Relaxed surfaces of Cu2NiO4 (C2/c)

Miller indices refer to the conventional cell with roughly a = 7.5 Å, b = 9.7 Å, c = 5.4 Å, beta = 133.4°. A slab's termination, or an adsorbate's site, needn't be the most stable one. Unless it was free, the lattice is the bulk crystal's, which may come from another functional.

A (010) slab with H added as an adsorbate (16 Cu, 1 H, 8 Ni and 32 O atoms, net moment 1 μB), relaxed in r2SCAN+U with the first 16 atoms held:
57
Lattice="5.2848 0 0 -0.507 10.6992 0 0 0 23.7415" pbc="T T F"
O 5.024 4.011 6.744
O 2.183 6.691 6.748
O 4.775 9.352 6.745
O 2.444 1.332 6.752
Cu 0.968 5.345 6.912
Cu 0.715 10.692 6.916
O 5.187 1.259 7.117
O 2.302 4.09 7.084
O 4.933 6.613 7.114
O 2.049 9.433 7.083
Ni 1.101 2.679 7.571
Ni 0.849 8.026 7.556
Cu 3.673 1.289 8.14
Cu 3.798 4.077 8.133
Cu 3.418 6.644 8.138
Cu 3.546 9.42 8.134
O 2.136 1.684 9.092
O 0.051 3.698 9.085
O 1.874 7.037 9.087
O -0.199 9.049 9.082
O 4.714 1.118 9.746
O 2.76 4.277 9.736
O 2.509 9.625 9.725
O 4.461 6.467 9.752
Ni 1.213 0.019 9.991
Ni 0.963 5.376 9.985
Cu 2.404 2.696 10.624
Cu 5.049 2.7 10.626
Cu 2.176 8.042 10.614
Cu 4.809 8.058 10.623
Ni 3.869 0.018 11.25
Ni 3.603 5.377 11.263
O 2.05 1.114 11.512
O 0.104 4.287 11.506
O 1.816 6.464 11.51
O -0.143 9.638 11.511
O 2.51 9.047 12.13
O 4.76 1.701 12.166
O 2.679 3.71 12.155
O 4.528 7.066 12.164
Cu 1.004 1.308 13.121
Cu 1.144 4.098 13.109
Cu 0.771 6.659 13.113
Cu 0.983 9.444 13.111
Ni 3.459 8.04 13.633
Ni 3.718 2.715 13.666
O 4.927 4.127 14.147
O 2.514 1.281 14.15
O 2.251 6.624 14.173
Cu 3.597 5.383 14.333
O 4.767 9.53 14.299
Cu 3.83 0.056 14.428
O 5.061 1.41 14.523
O 2.374 4.036 14.497
O 4.825 6.726 14.506
O 2.18 9.369 14.566
H -0.123 9.324 15.163

A (010) slab with H added as an adsorbate (16 Cu, 1 H, 8 Ni and 32 O atoms, net moment 1 μB), relaxed in r2SCAN+U with the first 16 atoms held:
57
Lattice="5.2848 0 0 -0.507 10.6992 0 0 0 23.7415" pbc="T T F"
O 5.024 4.011 6.744
O 2.183 6.691 6.748
O 4.775 9.352 6.745
O 2.444 1.332 6.752
Cu 0.968 5.345 6.912
Cu 0.715 10.692 6.916
O 5.187 1.259 7.117
O 2.302 4.09 7.084
O 4.933 6.613 7.114
O 2.049 9.433 7.083
Ni 1.101 2.679 7.571
Ni 0.849 8.026 7.556
Cu 3.673 1.289 8.14
Cu 3.798 4.077 8.133
Cu 3.418 6.644 8.138
Cu 3.546 9.42 8.134
O 2.134 1.692 9.089
O 0.05 3.698 9.086
O 1.875 7.043 9.068
O -0.21 9.035 9.095
O 4.709 1.115 9.748
O 2.766 4.277 9.734
O 2.495 9.634 9.723
O 4.463 6.467 9.758
Ni 1.205 0.022 9.979
Ni 0.969 5.367 9.979
Cu 2.406 2.701 10.622
Cu 5.049 2.701 10.626
Cu 2.15 8.041 10.593
Cu 4.781 8.046 10.648
Ni 3.837 0.021 11.255
Ni 3.609 5.39 11.276
O 2.048 1.117 11.503
O 0.106 4.284 11.513
O 1.83 6.454 11.455
O -0.166 9.643 11.502
O 2.407 9.043 12.131
O 4.761 1.697 12.159
O 2.685 3.708 12.157
O 4.502 7.072 12.209
Cu 1.009 1.3 13.109
Cu 1.144 4.093 13.114
Cu 0.843 6.648 13.116
Cu 0.869 9.438 13.093
Ni 3.427 8.067 13.627
Ni 3.716 2.688 13.65
O 4.66 9.464 14.141
O 2.505 1.279 14.152
O 4.937 4.079 14.168
O 2.321 6.596 14.226
Cu 3.835 0.018 14.323
Cu 3.611 5.338 14.406
O 5.064 1.349 14.495
O 2.366 4.032 14.51
O 2.097 9.376 14.484
O 4.897 6.686 14.644
H 0.126 6.614 15.461

A (010) slab (16 Cu, 8 Ni and 32 O atoms), relaxed in r2SCAN+U with the first 16 atoms held:
56
Lattice="5.2848 0 0 -0.507 10.6992 0 0 0 23.7415" pbc="T T F"
O 5.024 4.011 6.744
O 2.183 6.691 6.748
O 4.775 9.352 6.745
O 2.444 1.332 6.752
Cu 0.968 5.345 6.912
Cu 0.715 10.692 6.916
O 5.187 1.259 7.117
O 2.302 4.09 7.084
O 4.933 6.613 7.114
O 2.049 9.433 7.083
Ni 1.101 2.679 7.571
Ni 0.849 8.026 7.556
Cu 3.673 1.289 8.14
Cu 3.798 4.077 8.133
Cu 3.418 6.644 8.138
Cu 3.546 9.42 8.134
O 2.135 1.687 9.089
O 0.052 3.694 9.081
O 1.88 7.037 9.089
O -0.2 9.044 9.081
O 4.714 1.111 9.747
O 2.762 4.28 9.734
O 4.46 6.461 9.746
O 2.509 9.628 9.734
Ni 1.219 0.022 9.982
Ni 0.965 5.372 9.982
Cu 2.412 2.698 10.621
Cu 5.054 2.698 10.622
Cu 2.158 8.047 10.621
Cu 4.802 8.046 10.622
Ni 3.859 0.023 11.262
Ni 3.606 5.373 11.262
O 2.063 1.116 11.507
O 0.11 4.284 11.498
O 1.81 6.465 11.507
O -0.141 9.633 11.498
O 4.772 1.701 12.162
O 2.69 3.708 12.153
O 4.521 7.05 12.162
O 2.437 9.058 12.154
Cu 1.026 1.318 13.109
Cu 1.153 4.1 13.104
Cu 0.775 6.666 13.11
Cu 0.9 9.451 13.104
Ni 3.726 2.712 13.676
Ni 3.474 8.062 13.671
O 4.927 4.125 14.132
O 4.675 9.479 14.133
O 2.525 1.302 14.156
O 2.272 6.65 14.156
Cu 3.859 0.045 14.329
Cu 3.605 5.393 14.329
O 5.084 1.382 14.499
O 2.384 4.051 14.492
O 4.833 6.727 14.498
O 2.128 9.405 14.492

A (010) slab with H2O added as an adsorbate (16 Cu, 2 H, 8 Ni and 33 O atoms), relaxed in r2SCAN+U with the first 16 atoms held:
59
Lattice="5.2848 0 0 -0.507 10.6992 0 0 0 23.7415" pbc="T T F"
O 5.024 4.011 6.744
O 2.183 6.691 6.748
O 4.775 9.352 6.745
O 2.444 1.332 6.752
Cu 0.968 5.345 6.912
Cu 0.715 10.692 6.916
O 5.187 1.259 7.117
O 2.302 4.09 7.084
O 4.933 6.613 7.114
O 2.049 9.433 7.083
Ni 1.101 2.679 7.571
Ni 0.849 8.026 7.556
Cu 3.673 1.289 8.14
Cu 3.798 4.077 8.133
Cu 3.418 6.644 8.138
Cu 3.546 9.42 8.134
O 2.134 1.688 9.087
O 0.052 3.694 9.082
O 1.881 7.038 9.09
O -0.201 9.044 9.082
O 4.711 1.111 9.747
O 2.762 4.281 9.733
O 4.462 6.463 9.748
O 2.509 9.628 9.734
Ni 1.216 0.022 9.981
Ni 0.965 5.372 9.982
Cu 2.41 2.699 10.618
Cu 5.05 2.697 10.622
Cu 2.16 8.048 10.621
Cu 4.805 8.048 10.624
Ni 3.856 0.023 11.267
Ni 3.608 5.373 11.261
O 2.055 1.118 11.501
O 0.111 4.282 11.499
O 1.814 6.465 11.507
O -0.14 9.633 11.501
O 4.759 1.698 12.161
O 2.689 3.709 12.151
O 4.526 7.051 12.163
O 2.442 9.058 12.153
Cu 1.016 1.322 13.099
Cu 1.153 4.097 13.107
Cu 0.781 6.664 13.11
Cu 0.906 9.449 13.106
Ni 3.723 2.705 13.666
Ni 3.481 8.067 13.663
O 2.51 1.307 14.138
O 4.925 4.118 14.13
O 4.691 9.478 14.143
O 2.278 6.647 14.156
Cu 3.61 5.39 14.324
Cu 3.869 0.044 14.42
O 5.099 1.391 14.507
O 2.389 4.048 14.496
O 4.841 6.72 14.5
O 2.127 9.384 14.5
H 2.712 1.002 16.559
H 2.179 10.189 16.623
O 3.295 0.239 16.667

A (010) slab with H2O added as an adsorbate (16 Cu, 2 H, 8 Ni and 33 O atoms, net moment 2 μB), relaxed in r2SCAN+U with the first 16 atoms held:
59
Lattice="5.2848 0 0 -0.507 10.6992 0 0 0 23.7415" pbc="T T F"
O 5.024 4.011 6.744
O 2.183 6.691 6.748
O 4.775 9.352 6.745
O 2.444 1.332 6.752
Cu 0.968 5.345 6.912
Cu 0.715 10.692 6.916
O 5.187 1.259 7.117
O 2.302 4.09 7.084
O 4.933 6.613 7.114
O 2.049 9.433 7.083
Ni 1.101 2.679 7.571
Ni 0.849 8.026 7.556
Cu 3.673 1.289 8.14
Cu 3.798 4.077 8.133
Cu 3.418 6.644 8.138
Cu 3.546 9.42 8.134
O 2.132 1.692 9.078
O 0.05 3.689 9.084
O 1.886 7.048 9.096
O -0.198 9.041 9.073
O 2.763 4.279 9.731
O 4.468 6.453 9.74
O 2.512 9.623 9.745
O 4.703 1.1 9.755
Ni 1.216 0.024 9.969
Ni 0.969 5.361 9.98
Cu 2.411 2.694 10.611
Cu 5.047 2.687 10.632
Cu 2.161 8.045 10.637
Cu 4.809 8.036 10.608
Ni 3.844 0.028 11.3
Ni 3.613 5.362 11.259
O 2.047 1.11 11.475
O 0.126 4.274 11.509
O 1.819 6.449 11.502
O -0.131 9.626 11.477
O 2.71 3.695 12.147
O 4.53 7.046 12.143
O 4.764 1.691 12.181
O 2.425 9.047 12.189
Cu 1.039 1.337 13.106
Cu 1.178 4.061 13.105
Cu 0.781 6.636 13.099
Cu 0.839 9.422 13.08
Ni 3.481 8.037 13.627
Ni 3.778 2.689 13.689
O 2.61 1.274 14.006
O 4.61 9.539 14.033
O 4.954 4.095 14.145
O 2.281 6.601 14.142
Cu 3.617 5.352 14.328
O 2.423 3.982 14.495
O 4.827 6.713 14.479
O 5.168 1.499 14.555
O 1.968 9.322 14.576
Cu 3.919 0.085 14.794
H 1.482 9.234 15.412
O 3.355 0.302 16.531
H 2.733 1.037 16.615

A (010) slab with H2O added as an adsorbate (16 Cu, 2 H, 8 Ni and 33 O atoms), relaxed in r2SCAN+U with the first 16 atoms held:
59
Lattice="5.2848 0 0 -0.507 10.6992 0 0 0 23.7415" pbc="T T F"
O 5.024 4.011 6.744
O 2.183 6.691 6.748
O 4.775 9.352 6.745
O 2.444 1.332 6.752
Cu 0.968 5.345 6.912
Cu 0.715 10.692 6.916
O 5.187 1.259 7.117
O 2.302 4.09 7.084
O 4.933 6.613 7.114
O 2.049 9.433 7.083
Ni 1.101 2.679 7.571
Ni 0.849 8.026 7.556
Cu 3.673 1.289 8.14
Cu 3.798 4.077 8.133
Cu 3.418 6.644 8.138
Cu 3.546 9.42 8.134
O 2.135 1.687 9.089
O 0.052 3.694 9.081
O 1.881 7.039 9.089
O -0.201 9.043 9.082
O 4.712 1.11 9.747
O 2.763 4.281 9.734
O 4.462 6.462 9.747
O 2.508 9.628 9.734
Ni 1.217 0.024 9.981
Ni 0.966 5.371 9.981
Cu 2.414 2.699 10.621
Cu 5.053 2.699 10.622
Cu 2.157 8.048 10.621
Cu 4.801 8.046 10.623
Ni 3.856 0.024 11.263
Ni 3.608 5.373 11.263
O 2.059 1.117 11.507
O 0.111 4.284 11.499
O 1.812 6.465 11.505
O -0.145 9.634 11.496
O 4.77 1.701 12.163
O 2.693 3.71 12.154
O 4.518 7.054 12.163
O 2.437 9.057 12.154
Cu 1.024 1.325 13.109
Cu 1.155 4.094 13.107
Cu 0.778 6.659 13.105
Cu 0.893 9.459 13.096
Ni 3.724 2.716 13.691
Ni 3.474 8.062 13.665
O 4.926 4.119 14.134
O 4.681 9.489 14.142
O 2.525 1.313 14.154
O 2.265 6.641 14.166
Cu 3.859 0.05 14.338
Cu 3.604 5.389 14.345
O 5.079 1.394 14.498
O 2.391 4.038 14.497
O 4.845 6.718 14.507
O 2.112 9.419 14.497
H 0.603 7.335 16.105
H 1.11 8.767 16.086
O 0.882 8.05 16.694

A (010) slab with H2O added as an adsorbate (16 Cu, 2 H, 8 Ni and 33 O atoms), relaxed in r2SCAN+U with the first 16 atoms held:
59
Lattice="5.2848 0 0 -0.507 10.6992 0 0 0 23.7415" pbc="T T F"
O 5.024 4.011 6.744
O 2.183 6.691 6.748
O 4.775 9.352 6.745
O 2.444 1.332 6.752
Cu 0.968 5.345 6.912
Cu 0.715 10.692 6.916
O 5.187 1.259 7.117
O 2.302 4.09 7.084
O 4.933 6.613 7.114
O 2.049 9.433 7.083
Ni 1.101 2.679 7.571
Ni 0.849 8.026 7.556
Cu 3.673 1.289 8.14
Cu 3.798 4.077 8.133
Cu 3.418 6.644 8.138
Cu 3.546 9.42 8.134
O 2.134 1.688 9.087
O 0.052 3.694 9.082
O 1.88 7.038 9.089
O -0.2 9.044 9.082
O 4.711 1.111 9.747
O 2.762 4.281 9.733
O 4.462 6.463 9.747
O 2.509 9.628 9.734
Ni 1.216 0.022 9.982
Ni 0.965 5.372 9.982
Cu 2.411 2.698 10.619
Cu 5.051 2.697 10.622
Cu 2.159 8.047 10.621
Cu 4.804 8.048 10.623
Ni 3.856 0.023 11.268
Ni 3.607 5.373 11.26
O 2.056 1.118 11.503
O 0.111 4.282 11.498
O 1.814 6.465 11.507
O -0.14 9.634 11.5
O 4.762 1.698 12.161
O 2.69 3.709 12.151
O 4.525 7.051 12.163
O 2.441 9.058 12.152
Cu 1.017 1.321 13.101
Cu 1.154 4.096 13.106
Cu 0.78 6.663 13.11
Cu 0.904 9.449 13.104
Ni 3.724 2.705 13.665
Ni 3.479 8.067 13.662
O 2.51 1.306 14.142
O 4.926 4.119 14.131
O 4.69 9.477 14.141
O 2.278 6.647 14.156
Cu 3.609 5.39 14.323
Cu 3.867 0.043 14.415
O 5.096 1.392 14.506
O 2.389 4.047 14.495
O 4.841 6.72 14.499
O 2.123 9.386 14.498
O 3.35 0.197 16.704
H 2.83 1.009 16.694
H 2.178 10.197 16.658

A (010) slab with NH3 added as an adsorbate (16 Cu, 3 H, 1 N, 8 Ni and 32 O atoms), relaxed in r2SCAN+U with the first 16 atoms held:
60
Lattice="5.2848 0 0 -0.507 10.6992 0 0 0 23.7415" pbc="T T F"
O 5.024 4.011 6.744
O 2.183 6.691 6.748
O 4.775 9.352 6.745
O 2.444 1.332 6.752
Cu 0.968 5.345 6.912
Cu 0.715 10.692 6.916
O 5.187 1.259 7.117
O 2.302 4.09 7.084
O 4.933 6.613 7.114
O 2.049 9.433 7.083
Ni 1.101 2.679 7.571
Ni 0.849 8.026 7.556
Cu 3.673 1.289 8.14
Cu 3.798 4.077 8.133
Cu 3.418 6.644 8.138
Cu 3.546 9.42 8.134
O 2.145 1.684 9.1
O 0.043 3.698 9.094
O 1.876 7.037 9.085
O -0.195 9.042 9.076
O 4.731 1.107 9.738
O 2.744 4.283 9.72
O 4.448 6.457 9.747
O 2.521 9.633 9.735
Ni 1.247 0.035 9.989
Ni 0.934 5.359 9.995
Cu 2.411 2.713 10.627
Cu 5.053 2.687 10.631
Cu 4.806 8.04 10.612
Cu 2.154 8.053 10.612
Ni 3.902 0.039 11.264
Ni 3.564 5.357 11.263
O 2.118 1.129 11.538
O 0.037 4.278 11.53
O 1.786 6.473 11.493
O -0.118 9.626 11.482
O 4.852 1.663 12.14
O 2.6 3.756 12.119
O 2.447 9.061 12.143
O 4.51 7.049 12.15
Cu 1.088 1.359 13.132
Cu 1.088 4.066 13.132
Cu 0.765 6.657 13.092
Cu 0.907 9.466 13.082
Ni 3.474 8.061 13.617
O 2.263 6.64 14.134
O 4.679 9.493 14.104
Cu 3.866 0.042 14.301
O 2.513 1.287 14.346
O 4.941 4.15 14.342
Cu 3.599 5.404 14.315
Ni 3.729 2.718 14.374
O 5.097 1.389 14.505
O 2.385 4.043 14.5
O 4.831 6.73 14.488
O 2.124 9.42 14.478
N 3.739 2.691 16.777
H 3.317 1.845 17.139
H 4.688 2.75 17.12
H 3.216 3.482 17.133

A (010) slab with NH3 added as an adsorbate (16 Cu, 3 H, 1 N, 8 Ni and 32 O atoms), relaxed in r2SCAN+U with the first 16 atoms held:
60
Lattice="5.2848 0 0 -0.507 10.6992 0 0 0 23.7415" pbc="T T F"
O 5.024 4.011 6.744
O 2.183 6.691 6.748
O 4.775 9.352 6.745
O 2.444 1.332 6.752
Cu 0.968 5.345 6.912
Cu 0.715 10.692 6.916
O 5.187 1.259 7.117
O 2.302 4.09 7.084
O 4.933 6.613 7.114
O 2.049 9.433 7.083
Ni 1.101 2.679 7.571
Ni 0.849 8.026 7.556
Cu 3.673 1.289 8.14
Cu 3.798 4.077 8.133
Cu 3.418 6.644 8.138
Cu 3.546 9.42 8.134
O 2.146 1.695 9.096
O 0.04 3.687 9.087
O 1.874 7.041 9.08
O -0.197 9.048 9.084
O 4.736 1.106 9.749
O 2.734 4.275 9.713
O 4.443 6.463 9.745
O 2.526 9.632 9.736
Ni 1.252 0.035 9.996
Ni 0.925 5.355 9.979
Cu 2.417 2.701 10.628
Cu 5.032 2.689 10.632
Cu 4.807 8.041 10.622
Cu 2.154 8.053 10.606
Ni 3.903 0.055 11.284
Ni 3.546 5.35 11.25
O 2.129 1.11 11.508
O -0.003 4.295 11.491
O 1.79 6.463 11.474
O -0.11 9.624 11.506
O 2.595 3.749 12.122
O 2.458 9.046 12.145
O 4.822 1.715 12.17
O 4.527 7.034 12.155
Cu 1.013 3.981 13.082
Cu 0.784 6.587 13.076
Cu 0.922 9.425 13.094
Cu 1.101 1.33 13.151
Ni 3.489 8.005 13.609
O 2.301 6.547 14.103
O 4.719 9.416 14.151
Cu 3.623 5.306 14.346
O 2.561 1.198 14.397
O 4.925 4.024 14.381
Cu 3.384 10.644 14.353
Ni 3.762 2.588 14.482
O 2.332 3.914 14.54
O 4.867 6.603 14.486
O 2.141 9.325 14.49
O 5.09 1.315 14.579
H 1.961 3.919 15.436
N 3.709 2.585 16.407
H 3.316 1.673 16.651
H 4.687 2.526 16.695

A (010) slab with NH3 added as an adsorbate (16 Cu, 3 H, 1 N, 8 Ni and 32 O atoms), relaxed in r2SCAN+U with the first 16 atoms held:
60
Lattice="5.2848 0 0 -0.507 10.6992 0 0 0 23.7415" pbc="T T F"
O 5.024 4.011 6.744
O 2.183 6.691 6.748
O 4.775 9.352 6.745
O 2.444 1.332 6.752
Cu 0.968 5.345 6.912
Cu 0.715 10.692 6.916
O 5.187 1.259 7.117
O 2.302 4.09 7.084
O 4.933 6.613 7.114
O 2.049 9.433 7.083
Ni 1.101 2.679 7.571
Ni 0.849 8.026 7.556
Cu 3.673 1.289 8.14
Cu 3.798 4.077 8.133
Cu 3.418 6.644 8.138
Cu 3.546 9.42 8.134
O 2.136 1.688 9.091
O 0.052 3.693 9.08
O 1.88 7.038 9.088
O -0.2 9.044 9.083
O 4.714 1.111 9.748
O 2.763 4.28 9.733
O 4.459 6.462 9.746
O 2.508 9.628 9.735
Ni 1.219 0.022 9.984
Ni 0.965 5.373 9.98
Cu 2.419 2.699 10.62
Cu 5.06 2.697 10.62
Cu 2.152 8.047 10.621
Cu 4.796 8.047 10.623
Ni 3.858 0.023 11.262
Ni 3.606 5.374 11.268
O 2.068 1.118 11.508
O 0.121 4.281 11.492
O 1.801 6.465 11.505
O -0.146 9.633 11.5
O 2.709 3.712 12.149
O 4.781 1.701 12.161
O 4.504 7.049 12.16
O 2.428 9.058 12.154
Cu 1.033 1.318 13.114
Cu 1.167 4.095 13.092
Cu 0.757 6.669 13.107
Cu 0.892 9.449 13.107
Ni 3.736 2.727 13.651
Ni 3.462 8.05 13.658
O 4.96 4.129 14.118
O 4.667 9.472 14.135
O 2.533 1.307 14.157
O 2.245 6.651 14.155
Cu 3.858 0.044 14.315
O 5.09 1.373 14.504
O 2.365 4.034 14.506
Cu 3.596 5.394 14.465
O 4.835 6.751 14.512
O 2.122 9.409 14.496
N 3.897 5.184 16.647
H 4.732 4.611 16.677
H 3.149 4.715 17.139
H 4.093 6.078 17.077
